Relaxed structures: R-3 NaBiO3(0001) on R-3c Cr2O3(01-12)

2 cells of NaBiO3(0001) on 2 of Cr2O3(01-12), with [1-210] along [01-1-1]; the film is strained by +2.3% and −3.9% in the plane and +0.7% along its normal. The learned potential PET-MAD placed the film on the substrate, for up to three pairs of terminations. DFT then relaxed up to 6 Å on each side of the interface, with the rest of the substrate held and the rest of the film rigid, and the same atoms of each slab alone.

The strained slab of R-3 NaBiO3(0001) alone (16 Bi, 16 Na and 48 O atoms), relaxed in r2SCAN+rVV10:
80
Lattice="0 5.364 0 -9.886 0 0 0 0 33.6" pbc="T T F"
Na -4.807 0.669 6.934
Na -9.749 3.351 6.934
O -9.786 1.26 7.69
O -6.666 1.623 7.702
O -2.902 1.557 7.698
O -4.843 3.942 7.689
O -7.845 4.239 7.699
O -1.722 4.305 7.702
Bi -8.134 0.606 8.795
Bi -3.191 3.288 8.794
Bi -1.475 0.602 8.966
Bi -6.418 3.284 8.967
O -7.897 2.257 10.08
O -1.76 2.341 10.077
O -4.751 2.612 10.071
O -2.955 4.939 10.079
O -6.702 5.023 10.078
O -9.694 5.295 10.071
Na -4.806 0.562 11.114
Na -9.75 3.244 11.114
Na -8.026 0.625 11.975
Na -3.083 3.307 11.975
O -3.199 1.235 12.972
O -6.104 1.507 12.968
O -9.855 1.639 12.991
O -8.142 3.917 12.972
O -1.161 4.189 12.968
O -4.912 4.321 12.991
Bi -1.486 0.59 13.995
Bi -6.429 3.272 13.995
Bi -4.712 0.583 14.35
Bi -9.655 3.265 14.35
O -1.289 2.216 15.352
O -5.038 2.348 15.377
O -7.943 2.618 15.371
O -6.232 4.898 15.352
O -0.095 5.03 15.377
O -3 5.3 15.371
Na -8.057 0.562 16.38
Na -3.114 3.244 16.38
Na -1.438 0.611 17.214
Na -6.381 3.293 17.214
O -6.495 1.235 18.221
O -9.399 1.507 18.216
O -3.264 1.639 18.24
O -1.552 3.917 18.221
O -4.457 4.189 18.216
O -8.207 4.321 18.24
Bi -4.782 0.59 19.244
Bi -9.725 3.272 19.244
Bi -8.007 0.583 19.598
Bi -3.064 3.265 19.598
O -4.584 2.216 20.601
O -8.333 2.348 20.625
O -1.352 2.618 20.62
O -9.527 4.898 20.601
O -3.39 5.03 20.625
O -6.295 5.3 20.62
Na -1.466 0.562 21.628
Na -6.409 3.244 21.628
Na -4.705 0.616 22.475
Na -9.648 3.298 22.475
O -9.708 1.246 23.519
O -2.804 1.517 23.513
O -6.554 1.605 23.512
O -4.765 3.928 23.519
O -7.747 4.199 23.513
O -1.611 4.287 23.512
Bi -8.037 0.576 24.625
Bi -3.094 3.258 24.625
Bi -1.379 0.573 24.798
Bi -6.322 3.255 24.798
O -7.793 2.241 25.888
O -1.667 2.303 25.897
O -4.669 2.6 25.904
O -2.85 4.923 25.888
O -6.61 4.985 25.897
O -9.612 5.282 25.904
Na -4.709 0.51 26.668
Na -9.652 3.192 26.668
